Relaxed structures: P63/mmc MgMoN2(10-12) on Fm-3m MgO(100)

1 cell of MgMoN2(10-12) on 4 of MgO(100), with [1-210] along [011]; the film is strained by +1.8% and +1.6% in the plane and −0.8% along its normal. The learned potential PET-MAD placed the film on the substrate, for up to three pairs of terminations. DFT then relaxed up to 6 Å on each side of the interface, with the rest of the substrate held and the rest of the film rigid, and the same atoms of each slab alone.

The interface (56 Mg, 20 Mo, 40 N and 36 O atoms), relaxed in r2SCAN+rVV10:
152
Lattice="2.9591 0 0 0 11.8363 0 0 0 53.76" pbc="T T F"
Mg 2.956 0 6.53
O 1.477 1.479 6.514
Mg 2.956 2.959 6.53
O 1.477 4.438 6.514
Mg 2.956 5.918 6.53
O 1.477 7.397 6.514
Mg 2.956 8.877 6.53
O 1.477 10.357 6.514
O 2.956 0 8.637
Mg 1.477 1.479 8.618
O 2.956 2.959 8.637
Mg 1.477 4.439 8.618
O 2.956 5.918 8.637
Mg 1.477 7.397 8.618
O 2.956 8.877 8.637
Mg 1.477 10.357 8.618
Mg 2.957 0 10.713
O 1.478 1.479 10.73
Mg 2.957 2.959 10.713
O 1.478 4.438 10.73
Mg 2.957 5.918 10.713
O 1.478 7.397 10.73
Mg 2.957 8.877 10.713
O 1.478 10.356 10.73
O 0 0 12.813
Mg 1.48 1.48 12.813
O 0 2.959 12.813
Mg 1.48 4.439 12.813
O 0 5.918 12.813
Mg 1.48 7.398 12.813
O 0 8.877 12.813
Mg 1.48 10.357 12.813
Mg 0 0 14.905
O 1.48 1.48 14.905
Mg 0 2.959 14.905
O 1.48 4.439 14.905
Mg 0 5.918 14.905
O 1.48 7.398 14.905
Mg 0 8.877 14.905
O 1.48 10.357 14.905
O 0 0 16.998
Mg 1.48 1.48 16.998
O 0 2.959 16.998
Mg 1.48 4.439 16.998
O 0 5.918 16.998
Mg 1.48 7.398 16.998
O 0 8.877 16.998
Mg 1.48 10.357 16.998
Mg 0 0.025 19.097
O 1.479 1.503 19.121
Mg 0 2.975 19.124
O 1.479 4.433 19.127
Mg 0 5.906 19.105
O 1.48 7.37 19.074
Mg 0 8.85 19.07
O 1.48 10.37 19.071
O 0 8.823 21.096
Mg 1.48 10.33 21.098
O 0 0.044 21.205
Mg 1.479 1.5 21.245
O 2.959 5.907 21.245
Mg 1.48 7.37 21.185
O 2.958 2.99 21.299
Mg 1.479 4.478 21.277
O 1.481 10.226 23.034
Mg 0.001 8.83 23.18
O 1.479 7.422 23.328
Mg 0.001 11.656 23.302
O 1.478 1.589 23.433
Mg 2.958 3.046 23.408
O 1.478 4.513 23.518
Mg 2.958 6.03 23.511
N 1.475 11.412 25.066
Mo 1.477 1.304 25.589
N 2.957 2.824 25.644
Mg 1.478 4.496 25.662
N 2.957 6.111 25.88
Mg 2.955 10.295 25.936
Mo 1.477 7.574 26.29
N 2.956 0.652 26.933
N 1.477 9.509 27.196
Mo 2.956 2.536 27.762
N 1.477 4.043 27.911
Mg 2.956 5.585 28.043
Mg 1.477 11.527 28.143
N 1.477 7.184 28.265
Mo 2.956 8.74 28.487
N 1.477 1.72 29.064
N 2.957 10.661 29.427
Mo 1.476 3.606 29.995
N 2.956 5.134 30.18
Mg 2.957 0.81 30.361
Mg 1.476 6.727 30.362
N 2.955 8.337 30.546
Mo 1.478 9.873 30.737
N 2.955 2.787 31.3
N 1.478 11.777 31.677
Mo 2.955 4.692 32.241
N 1.477 6.229 32.433
Mg 1.478 1.916 32.614
Mg 2.956 7.832 32.614
N 1.476 9.442 32.798
Mo 2.958 10.978 32.99
N 1.476 3.893 33.552
N 2.958 1.046 33.93
Mo 1.476 5.797 34.493
N 2.957 7.334 34.685
Mg 2.957 3.021 34.866
Mg 1.476 8.937 34.867
N 2.955 10.547 35.05
Mo 1.478 0.247 35.242
N 2.955 4.998 35.805
N 1.478 2.152 36.182
Mo 2.955 6.902 36.746
N 1.477 8.44 36.938
Mg 1.478 4.126 37.119
Mg 2.956 10.043 37.119
N 1.476 11.652 37.303
Mo 2.958 1.353 37.494
N 1.476 6.103 38.057
N 2.958 3.257 38.434
Mo 1.476 8.007 38.998
N 2.957 9.545 39.19
Mg 2.957 5.231 39.371
Mg 1.476 11.148 39.371
N 2.955 0.921 39.555
Mo 1.478 2.458 39.747
N 2.955 7.208 40.309
N 1.478 4.362 40.687
Mo 2.955 9.113 41.251
N 1.477 10.65 41.443
Mg 2.956 0.417 41.624
Mg 1.478 6.337 41.624
N 1.476 2.027 41.808
Mo 2.958 3.561 41.987
N 1.478 8.319 42.554
N 0.001 5.456 42.883
Mo 1.476 10.21 43.526
N 2.958 11.778 43.677
Mg 1.479 1.593 43.876
Mg 0.001 7.5 43.852
N 0 3.131 44.04
Mo 1.482 4.646 44.162
N 0.001 9.487 44.93
N 1.481 6.574 45.03
Mo 0.007 11.504 45.601
N 1.475 1.082 46.006
Mg 2.958 2.733 46.2
Mg 1.482 8.501 46.291
N 1.481 4.338 46.374
Mo 0.003 5.872 46.351
N 0 7.346 47.319

The strained slab of P63/mmc MgMoN2(10-12) alone (20 Mg, 20 Mo and 40 N atoms), relaxed in r2SCAN+rVV10:
80
Lattice="2.9591 0 0 0 11.8363 0 0 0 35.84" pbc="T T F"
N 1.475 11.624 6.594
Mo 1.476 1.268 7.554
N 2.955 2.794 7.553
Mg 2.955 10.404 7.57
Mg 1.476 4.423 7.697
N 2.955 6.082 7.898
Mo 1.476 7.505 8.266
N 2.955 0.578 8.854
N 1.476 9.52 9.008
Mo 2.955 2.508 9.723
N 1.476 4.021 9.863
Mg 2.955 5.574 10.021
Mg 1.476 11.475 10.039
N 1.476 7.214 10.224
Mo 2.955 8.772 10.386
N 1.476 1.71 11.015
N 2.956 10.669 11.354
Mo 1.475 3.599 11.929
N 2.955 5.132 12.114
Mg 2.956 0.816 12.289
Mg 1.475 6.733 12.29
N 2.954 8.343 12.473
Mo 1.477 9.879 12.665
N 2.954 2.793 13.228
N 1.477 11.783 13.605
Mo 2.954 4.698 14.169
N 1.476 6.235 14.361
Mg 1.477 1.922 14.542
Mg 2.955 7.838 14.542
N 1.475 9.448 14.726
Mo 2.957 10.984 14.917
N 1.475 3.899 15.48
N 2.957 1.052 15.858
Mo 1.475 5.803 16.421
N 2.956 7.34 16.613
Mg 2.956 3.027 16.794
Mg 1.475 8.943 16.794
N 2.954 10.553 16.978
Mo 1.477 0.253 17.17
N 2.954 5.004 17.733
N 1.477 2.158 18.11
Mo 2.954 6.908 18.674
N 1.476 8.446 18.865
Mg 1.477 4.132 19.047
Mg 2.955 10.049 19.047
N 1.475 11.658 19.231
Mo 2.957 1.359 19.422
N 1.475 6.109 19.985
N 2.957 3.263 20.362
Mo 1.475 8.013 20.926
N 2.956 9.551 21.118
Mg 2.956 5.237 21.299
Mg 1.475 11.154 21.299
N 2.954 0.927 21.483
Mo 1.477 2.464 21.675
N 2.954 7.214 22.237
N 1.477 4.368 22.615
Mo 2.954 9.119 23.179
N 1.476 10.656 23.37
Mg 2.955 0.423 23.552
Mg 1.477 6.343 23.551
N 1.475 2.033 23.735
Mo 2.957 3.567 23.915
N 1.477 8.325 24.482
N 0 5.462 24.81
Mo 1.475 10.216 25.454
N 2.957 11.784 25.605
Mg 1.478 1.599 25.804
Mg 0 7.506 25.78
N 2.958 3.137 25.967
Mo 1.481 4.652 26.09
N 0 9.493 26.858
N 1.48 6.58 26.958
Mo 0.006 11.51 27.529
N 1.474 1.088 27.934
Mg 2.957 2.739 28.128
Mg 1.481 8.507 28.218
N 1.48 4.344 28.302
Mo 0.002 5.878 28.279
N 2.958 7.352 29.247
